Relaxed crystal structures

LiAlO2 (P63/mmc), relaxed in r2SCAN:
{"group": "P6_3/mmc", "cell": {"a": 2.791, "c": 9.713}, "sites": [["Al", "2a", 0, 0, 0], ["Li", "2d", "1/3", "2/3", 0.75], ["O", "4f", "1/3", "2/3", 0.1047]]}

Li2CoAlO4 (R-3m), relaxed in r2SCAN:
{"group": "R-3m", "cell": {"a": 2.803, "c": 28.113}, "sites": [["Al", "3a", 0, 0, 0], ["Co", "3b", 0, 0, 0.5], ["Li", "6c", 0, 0, 0.2494], ["O", "6c", 0, 0, 0.1304], ["O", "6c", 0, 0, 0.3694]]}

Li2CoAlO4 (P-3m1), relaxed in r2SCAN:
{"group": "P-3m1", "cell": {"a": 2.796, "c": 9.662}, "sites": [["Al", "1a", 0, 0, 0], ["Co", "1b", 0, 0, 0.5], ["Li", "2d", "1/3", "2/3", 0.7483], ["O", "2d", "1/3", "2/3", 0.1051], ["O", "2d", "1/3", "2/3", 0.3942]]}

LiNi2AlO6 (C2/m), relaxed in r2SCAN:
{"group": "C2/m", "cell": {"a": 4.818, "b": 8.284, "c": 5.128, "beta": 105.3}, "sites": [["Al", "2b", 0, 0.5, 0], ["Ni", "4g", 0, 0.1677, 0], ["Li", "2c", 0, 0, 0.5], ["O", "4i", 0.2112, 0, 0.1985], ["O", "8j", 0.2261, 0.3341, 0.1951]]}

LiNi2AlO6 (P-31m), no spin, relaxed in r2SCAN:
{"group": "P-31m", "cell": {"a": 4.767, "c": 5.244}, "sites": [["Al", "1a", 0, 0, 0], ["Ni", "2c", "1/3", "2/3", 0], ["Li", "1b", 0, 0, 0.5], ["O", "6k", 0.3349, 0, 0.1871]]}

LiAlO2 (R-3m), relaxed in r2SCAN:
{"group": "R-3m", "cell": {"a": 2.785, "c": 28.927}, "sites": [["Al", "3a", 0, 0, 0], ["Al", "3b", 0, 0, 0.5], ["Li", "6c", 0, 0, 0.0852], ["O", "6c", 0, 0, 0.3691], ["O", "6c", 0, 0, 0.2019]]}
